Relaxed structures from a DFT study of Pt on Si's site at the 90° Shockley partial in Si (Fd-3m)

They can include metastable forms and reference structures, such as a clean host or a free molecule. Learned potentials proposed many of the starting structures, and made any amorphous part.

The defect in the dipole's cell (PtSi575, charge +2), relaxed in r2SCAN:
576
Lattice="18.8602 -18.9094 0.0129 21.0645 18.9094 -0.0214 0 0 15.3992" pbc="T T T"
Si 19.636 -16.151 0.034
Si 21.829 -15.355 0.028
Si 15.065 -12.99 0.025
Si 21.731 -12.997 0.016
Si 17.288 -12.202 0.022
Si 23.919 -12.174 0.008
Si 10.551 -9.864 0.022
Si 17.256 -9.834 0.013
Si 19.481 -9.055 0.007
Si 19.511 -6.691 0.003
Si 8.26 -5.887 0.016
Si 15.068 -5.893 0.003
Si 34.744 -3.564 0.048
Si 8.184 -3.514 0.005
Si 15.168 -3.527 0
Si 3.676 -2.763 0.033
Si 17.751 -0.402 0.004
Si 34.007 2.735 0.036
Si 7.343 2.786 0.004
Si 20.274 2.751 -0.005
Si 13.751 2.895 0.011
Si 22.526 3.538 -0.009
Si 15.959 3.612 -0.002
Si 36.224 3.554 0.02
Si 29.385 5.791 0.033
Si 22.629 5.9 -0.003
Si 16.017 5.95 0.003
Si 31.617 6.645 0.012
Si 18.228 6.717 -0.003
Si 24.875 6.668 0
Si 24.9 9.038 0.004
Si 18.245 9.068 0.007
Si 27.135 9.817 0.018
Si 13.837 9.85 0.015
Si 20.456 9.852 0.001
Si 13.799 12.192 0.044
Si 20.415 12.212 0.008
Si 27.106 12.195 0.009
Si 15.988 12.995 0.022
Si 22.629 12.992 0.006
Si 22.526 15.353 0.011
Si 18.063 16.155 0.028
Si 30.432 -2.685 0.09
Si 3.342 -0.403 0.096
Si 36.573 -0.401 0.069
Si 1.078 0.394 0.054
Si 7.631 0.423 0.08
Si 34.297 0.372 0.095
Si 29.387 3.376 0.056
Si 13.355 0.613 0.257
Pt 29.838 -0.425 0.437
Si 11.14 0.614 1.253
Si 27.783 -0.61 1.744
Si 11.719 -3.426 1.807
Si 23.358 0.381 1.83
Si 10.583 2.865 1.757
Si 18.416 -12.986 1.946
Si 25.023 -12.963 1.921
Si 20.625 -12.205 1.938
Si 13.904 -9.837 1.937
Si 20.586 -9.847 1.93
Si 27.184 -9.819 1.896
Si 22.793 -9.06 1.926
Si 29.404 -9.091 1.913
Si 9.434 -9.043 1.949
Si 16.14 -9.047 1.941
Si 29.387 -6.769 1.912
Si 16.169 -6.673 1.939
Si 22.814 -6.712 1.919
Si 9.435 -6.639 1.936
Si 18.414 -5.9 1.93
Si 25.025 -5.95 1.906
Si 11.686 -5.824 1.872
Si 25.092 -3.611 1.9
Si 18.522 -3.534 1.93
Si 27.296 -2.888 1.904
Si 14.056 -2.7 1.904
Si 20.773 -2.749 1.913
Si 21.075 -0.398 1.896
Si 23.647 2.734 1.9
Si 4.076 2.757 1.943
Si 16.974 2.761 1.927
Si 19.201 3.548 1.92
Si 25.944 3.473 1.891
Si 6.231 3.603 1.907
Si 12.717 3.731 1.914
Si 19.303 5.907 1.923
Si 26.005 5.853 1.91
Si 32.758 5.862 1.942
Si 12.736 6.038 1.923
Si 21.528 6.695 1.92
Si 8.344 6.766 1.856
Si 14.948 6.754 1.925
Si 28.276 9.014 1.94
Si 14.944 9.086 1.935
Si 21.558 9.059 1.927
Si 23.785 9.839 1.926
Si 17.147 9.863 1.928
Si 17.101 12.211 1.936
Si 23.755 12.207 1.932
Si 19.301 12.998 1.933
Si 25.98 13.001 1.933
Si 19.19 15.353 1.937
Si 21.386 16.145 1.933
Si 21.069 18.505 1.944
Si 16.318 -16.135 1.964
Si 18.525 -15.345 1.958
Si 13.925 -12.219 1.953
Si 31.549 -5.913 1.964
Si 4.83 -3.54 1.96
Si 31.482 -3.55 2.013
Si 33.655 -2.768 1.985
Si 7.056 -2.711 1.963
Si 14.535 -0.372 2.004
Si 33.187 -0.445 2.046
Si 4.475 0.408 2.014
Si 16.753 0.404 1.95
Si 37.698 0.413 1.951
Si 30.574 2.605 2.008
Si 32.822 3.477 1.96
Si 28.268 6.609 1.957
Si 6.788 -0.345 2.114
Si 30.823 0.221 2.42
Si 11.236 -0.343 3.462
Si 26.697 0.322 3.636
Si 24.419 -0.413 3.746
Si 9.474 3.679 3.693
Si 23.886 -9.854 3.849
Si 26.088 -9.076 3.83
Si 26.089 -6.748 3.836
Si 12.791 -6.626 3.829
Si 28.306 -6.045 3.841
Si 21.746 -5.901 3.842
Si 28.319 -3.741 3.832
Si 21.854 -3.541 3.836
Si 24.083 -2.759 3.819
Si 10.658 -2.65 3.755
Si 20.01 0.397 3.847
Si 27.054 2.663 3.823
Si 13.69 2.783 3.82
Si 20.287 2.752 3.84
Si 22.541 3.534 3.823
Si 15.905 3.56 3.845
Si 15.993 5.916 3.848
Si 22.64 5.901 3.837
Si 9.451 6.005 3.759
Si 18.21 6.695 3.844
Si 24.888 6.672 3.83
Si 11.645 6.775 3.842
Si 18.234 9.05 3.848
Si 11.635 9.096 3.846
Si 24.917 9.052 3.844
Si 13.841 9.864 3.85
Si 19.643 -16.145 3.885
Si 21.835 -15.347 3.879
Si 15.082 -12.982 3.876
Si 21.73 -12.993 3.865
Si 17.302 -12.197 3.872
Si 23.926 -12.2 3.855
Si 10.55 -9.863 3.873
Si 17.267 -9.833 3.863
Si 19.49 -9.053 3.856
Si 12.778 -9.024 3.854
Si 19.522 -6.69 3.851
Si 15.053 -5.865 3.862
Si 8.322 -5.807 3.869
Si 34.775 -3.571 3.887
Si 15.128 -3.488 3.865
Si 8.308 -3.392 3.86
Si 3.653 -2.771 3.876
Si 17.421 -2.738 3.855
Si 3.327 -0.409 3.885
Si 17.735 -0.387 3.909
Si 36.652 -0.394 3.872
Si 1.093 0.403 3.873
Si 13.434 0.426 3.896
Si 34.404 0.406 3.859
Si 34.033 2.755 3.882
Si 7.298 2.888 3.859
Si 29.397 3.351 3.935
Si 36.247 3.566 3.87
Si 29.39 5.776 3.893
Si 31.62 6.646 3.869
Si 20.446 9.841 3.851
Si 27.156 9.85 3.854
Si 13.809 12.203 3.864
Si 20.407 12.201 3.856
Si 27.148 12.245 3.852
Si 16.003 12.991 3.862
Si 22.619 12.983 3.854
Si 22.51 15.344 3.856
Si 18.091 16.155 3.863
Si 30.451 -2.866 4.017
Si 7.699 0.597 4.13
Si 30.025 -0.606 4.558
Si 9.906 0.602 5.126
Si 27.765 -0.595 5.476
Si 10.45 2.847 5.626
Si 11.708 -3.433 5.741
Si 27.321 -2.876 5.736
Si 21.108 -0.398 5.748
Si 23.368 0.39 5.694
Si 23.634 2.744 5.747
Si 25.915 3.498 5.731
Si 12.663 3.584 5.747
Si 8.358 6.742 5.709
Si 16.317 -16.139 5.822
Si 18.525 -15.348 5.815
Si 18.418 -12.987 5.801
Si 25.021 -12.95 5.795
Si 13.946 -12.195 5.799
Si 20.627 -12.204 5.793
Si 13.915 -9.821 5.779
Si 20.588 -9.844 5.784
Si 27.193 -9.834 5.751
Si 22.797 -9.056 5.772
Si 29.4 -9.068 5.783
Si 9.43 -9.045 5.796
Si 16.15 -9.041 5.785
Si 16.179 -6.673 5.777
Si 22.82 -6.705 5.769
Si 29.397 -6.747 5.788
Si 9.432 -6.645 5.792
Si 31.601 -5.991 5.832
Si 18.422 -5.9 5.773
Si 25.033 -5.934 5.757
Si 11.679 -5.829 5.767
Si 4.813 -3.556 5.792
Si 25.106 -3.593 5.75
Si 18.533 -3.539 5.768
Si 33.705 -2.777 5.816
Si 7.025 -2.712 5.778
Si 14.016 -2.693 5.813
Si 20.783 -2.747 5.757
Si 33.478 -0.408 5.818
Si 4.311 0.402 5.841
Si 16.596 0.413 5.831
Si 37.742 0.413 5.79
Si 4.077 2.768 5.793
Si 16.961 2.758 5.773
Si 19.197 3.542 5.76
Si 32.875 3.525 5.819
Si 6.239 3.623 5.803
Si 12.705 5.929 5.753
Si 19.3 5.905 5.768
Si 25.993 5.871 5.756
Si 32.791 5.895 5.794
Si 28.249 6.638 5.785
Si 14.913 6.715 5.766
Si 21.53 6.686 5.762
Si 28.267 9.031 5.778
Si 14.927 9.061 5.774
Si 21.557 9.051 5.772
Si 17.139 9.832 5.771
Si 23.785 9.828 5.77
Si 17.106 12.178 5.773
Si 23.749 12.197 5.776
Si 19.301 12.99 5.781
Si 25.973 12.986 5.776
Si 19.2 15.349 5.786
Si 21.398 16.144 5.786
Si 21.125 18.513 5.793
Si 31.577 -3.671 5.883
Si 6.522 -0.378 5.892
Si 14.273 -0.332 5.94
Si 30.663 2.665 5.894
Si 31.294 0.371 6.227
Si 9.809 -0.377 7.315
Si 26.781 0.334 7.477
Si 10.405 -2.684 7.6
Si 24.464 -0.408 7.596
Si 27.038 2.691 7.643
Si 9.468 3.668 7.585
Si 9.442 5.991 7.636
Si 19.645 -16.148 7.742
Si 21.836 -15.351 7.732
Si 15.072 -12.987 7.73
Si 21.737 -12.99 7.719
Si 17.294 -12.197 7.726
Si 23.925 -12.165 7.71
Si 10.549 -9.859 7.724
Si 17.26 -9.83 7.715
Si 23.897 -9.82 7.701
Si 12.783 -9.047 7.704
Si 19.485 -9.049 7.708
Si 26.105 -9.041 7.673
Si 12.812 -6.663 7.678
Si 19.516 -6.686 7.703
Si 26.125 -6.7 7.683
Si 8.257 -5.887 7.716
Si 15.067 -5.892 7.703
Si 21.743 -5.899 7.692
Si 28.338 -5.933 7.701
Si 28.386 -3.587 7.703
Si 34.801 -3.626 7.711
Si 8.18 -3.513 7.706
Si 15.167 -3.525 7.698
Si 21.854 -3.537 7.686
Si 3.676 -2.765 7.735
Si 24.09 -2.75 7.669
Si 17.44 -2.75 7.69
Si 17.758 -0.4 7.691
Si 36.734 -0.404 7.729
Si 20.003 0.399 7.656
Si 34.53 0.378 7.723
Si 34.024 2.714 7.75
Si 7.34 2.784 7.705
Si 20.277 2.753 7.686
Si 13.752 2.895 7.708
Si 29.342 3.439 7.729
Si 22.53 3.536 7.674
Si 15.958 3.618 7.694
Si 36.234 3.557 7.732
Si 29.368 5.831 7.713
Si 22.63 5.898 7.689
Si 16.015 5.959 7.697
Si 11.648 6.735 7.673
Si 18.229 6.718 7.694
Si 24.876 6.663 7.686
Si 31.612 6.651 7.711
Si 24.898 9.035 7.697
Si 11.643 9.056 7.678
Si 18.244 9.068 7.702
Si 13.849 9.826 7.713
Si 20.456 9.849 7.7
Si 27.135 9.812 7.709
Si 13.825 12.155 7.743
Si 20.415 12.208 7.708
Si 27.103 12.193 7.705
Si 16.018 12.948 7.701
Si 22.63 12.988 7.706
Si 22.526 15.35 7.713
Si 18.102 16.139 7.716
Si 30.597 -2.852 7.839
Si 3.349 -0.404 7.807
Si 1.092 0.397 7.778
Si 7.624 0.421 7.783
Si 13.356 0.613 7.955
Si 31.161 -0.62 8.374
Si 11.142 0.612 8.952
Si 11.719 -3.425 9.507
Si 33.326 -0.606 9.46
Si 27.593 -0.429 9.518
Si 23.32 0.391 9.52
Si 10.584 2.862 9.457
Si 18.417 -12.987 9.649
Si 25.022 -12.966 9.621
Si 20.627 -12.201 9.64
Si 13.889 -9.859 9.636
Si 20.591 -9.841 9.63
Si 27.183 -9.828 9.595
Si 16.128 -9.06 9.641
Si 29.403 -9.104 9.61
Si 9.43 -9.042 9.65
Si 22.8 -9.046 9.625
Si 29.394 -6.786 9.611
Si 16.162 -6.683 9.638
Si 22.827 -6.692 9.617
Si 9.434 -6.638 9.636
Si 18.407 -5.905 9.627
Si 25.042 -5.913 9.603
Si 11.685 -5.823 9.572
Si 25.132 -3.559 9.598
Si 18.514 -3.538 9.626
Si 27.347 -2.789 9.619
Si 14.057 -2.698 9.603
Si 20.764 -2.749 9.605
Si 21.051 -0.395 9.586
Si 16.762 0.407 9.643
Si 23.63 2.74 9.597
Si 4.076 2.755 9.647
Si 16.978 2.765 9.624
Si 19.207 3.549 9.618
Si 25.92 3.488 9.589
Si 6.231 3.6 9.609
Si 12.72 3.727 9.613
Si 32.719 5.804 9.634
Si 19.303 5.91 9.623
Si 25.994 5.864 9.609
Si 12.739 6.033 9.621
Si 14.951 6.75 9.629
Si 21.532 6.692 9.618
Si 8.343 6.759 9.556
Si 28.269 9.022 9.639
Si 14.948 9.08 9.645
Si 21.557 9.056 9.628
Si 23.786 9.834 9.626
Si 17.152 9.854 9.632
Si 17.108 12.199 9.643
Si 23.752 12.203 9.634
Si 19.305 12.991 9.638
Si 25.979 12.995 9.635
Si 19.195 15.345 9.645
Si 21.389 16.141 9.64
Si 16.32 -16.144 9.672
Si 18.525 -15.347 9.664
Si 13.894 -12.251 9.65
Si 31.589 -6.024 9.702
Si 4.827 -3.544 9.664
Si 33.741 -2.898 9.656
Si 7.053 -2.713 9.665
Si 14.541 -0.37 9.7
Si 4.469 0.405 9.729
Si 37.697 0.403 9.688
Si 30.381 2.657 9.714
Si 32.732 3.39 9.651
Si 28.255 6.622 9.655
Si 21.069 18.502 9.669
Si 31.571 -3.707 9.758
Si 6.784 -0.347 9.82
Si 29.777 0.359 9.935
Si 11.241 -0.343 11.161
Si 26.495 0.37 11.41
Si 9.476 3.675 11.393
Si 23.882 -9.859 11.547
Si 26.082 -9.081 11.524
Si 26.079 -6.754 11.528
Si 19.511 -6.7 11.547
Si 12.789 -6.632 11.527
Si 28.294 -6.056 11.524
Si 21.733 -5.908 11.538
Si 28.314 -3.752 11.52
Si 21.835 -3.55 11.528
Si 24.056 -2.761 11.511
Si 10.659 -2.649 11.455
Si 24.285 -0.406 11.481
Si 34.2 0.329 11.501
Si 26.986 2.692 11.549
Si 13.694 2.783 11.521
Si 20.286 2.752 11.543
Si 22.54 3.534 11.532
Si 15.91 3.559 11.547
Si 22.639 5.901 11.541
Si 9.451 6 11.458
Si 18.212 6.697 11.549
Si 24.888 6.671 11.54
Si 11.646 6.765 11.541
Si 11.638 9.083 11.542
Si 24.916 9.051 11.548
Si 19.64 -16.15 11.589
Si 21.832 -15.351 11.581
Si 15.055 -13.012 11.571
Si 21.727 -12.997 11.565
Si 17.28 -12.216 11.569
Si 23.923 -12.204 11.554
Si 10.545 -9.873 11.57
Si 17.254 -9.849 11.56
Si 19.479 -9.063 11.554
Si 12.771 -9.032 11.552
Si 15.049 -5.869 11.56
Si 8.322 -5.807 11.57
Si 34.79 -3.604 11.615
Si 15.126 -3.491 11.564
Si 8.309 -3.392 11.561
Si 3.648 -2.774 11.582
Si 17.418 -2.738 11.553
Si 3.312 -0.413 11.601
Si 17.732 -0.387 11.609
Si 36.523 -0.413 11.554
Si 1.07 0.395 11.602
Si 13.441 0.426 11.594
Si 20.005 0.398 11.552
Si 33.973 2.699 11.557
Si 7.3 2.885 11.559
Si 36.199 3.53 11.559
Si 29.357 5.808 11.612
Si 15.996 5.914 11.553
Si 31.603 6.631 11.563
Si 18.232 9.054 11.559
Si 13.847 9.836 11.578
Si 20.446 9.84 11.555
Si 27.156 9.846 11.561
Si 13.819 12.165 11.616
Si 20.404 12.201 11.565
Si 27.148 12.242 11.555
Si 16.006 12.965 11.578
Si 22.617 12.981 11.559
Si 22.504 15.342 11.566
Si 18.086 16.151 11.57
Si 30.444 -2.882 11.66
Si 29.319 3.407 11.669
Si 7.705 0.595 11.83
Si 29.873 -0.629 12.075
Si 9.912 0.602 12.825
Si 27.684 -0.64 13.128
Si 10.452 2.847 13.326
Si 27.188 -9.838 13.446
Si 25.009 -5.955 13.448
Si 25.062 -3.619 13.437
Si 11.71 -3.434 13.44
Si 27.265 -2.918 13.412
Si 23.317 0.395 13.444
Si 12.665 3.583 13.448
Si 8.357 6.739 13.406
Si 16.287 -16.153 13.51
Si 18.502 -15.362 13.508
Si 18.403 -13 13.497
Si 25.02 -12.953 13.492
Si 13.923 -12.22 13.493
Si 20.615 -12.215 13.49
Si 20.577 -9.856 13.481
Si 13.904 -9.839 13.475
Si 16.139 -9.054 13.482
Si 22.785 -9.07 13.469
Si 29.398 -9.08 13.473
Si 9.43 -9.05 13.496
Si 29.386 -6.762 13.469
Si 16.172 -6.683 13.475
Si 22.802 -6.721 13.464
Si 9.433 -6.649 13.491
Si 18.415 -5.907 13.471
Si 31.566 -5.949 13.543
Si 11.679 -5.831 13.465
Si 4.815 -3.558 13.493
Si 18.526 -3.545 13.467
Si 20.774 -2.753 13.458
Si 33.662 -2.786 13.516
Si 7.027 -2.713 13.478
Si 14.018 -2.693 13.513
Si 21.074 -0.402 13.472
Si 33.304 -0.443 13.538
Si 4.318 0.401 13.54
Si 16.598 0.411 13.535
Si 37.607 0.387 13.502
Si 23.622 2.746 13.469
Si 4.078 2.766 13.492
Si 16.963 2.755 13.476
Si 19.198 3.54 13.465
Si 25.904 3.505 13.476
Si 32.824 3.475 13.501
Si 6.24 3.621 13.502
Si 12.706 5.929 13.455
Si 19.301 5.903 13.472
Si 25.988 5.876 13.477
Si 32.762 5.859 13.485
Si 28.245 6.64 13.518
Si 14.916 6.706 13.477
Si 21.531 6.686 13.467
Si 14.93 9.05 13.496
Si 28.265 9.032 13.494
Si 21.558 9.05 13.476
Si 17.135 9.84 13.487
Si 23.785 9.827 13.474
Si 17.096 12.191 13.503
Si 23.75 12.196 13.478
Si 19.291 12.998 13.49
Si 25.974 12.985 13.479
Si 19.184 15.359 13.502
Si 21.383 16.146 13.494
Si 21.041 18.507 13.502
Si 31.503 -3.604 13.599
Si 6.527 -0.379 13.592
Si 14.275 -0.333 13.641
Si 30.602 2.592 13.571
Si 31.058 0.217 13.858
Si 9.815 -0.377 15.012
Si 26.827 0.284 15.187
Si 10.408 -2.684 15.298
Si 24.477 -0.429 15.304
Si 9.469 3.672 15.284
Si 9.442 5.995 15.336
Si 23.886 -9.833 15.398
Si 26.094 -9.059 15.369
Si 12.785 -9.049 15.402
Si 12.813 -6.664 15.376
Si 26.098 -6.724 15.374
Si 28.315 -5.99 15.383
Si 21.738 -5.908 15.392
Si 28.32 -3.662 15.368
Si 21.844 -3.545 15.387
Si 17.442 -2.752 15.394
Si 24.078 -2.768 15.368
Si 19.994 0.398 15.38
Si 27.068 2.654 15.36
Si 11.647 6.741 15.374
Si 11.639 9.064 15.378
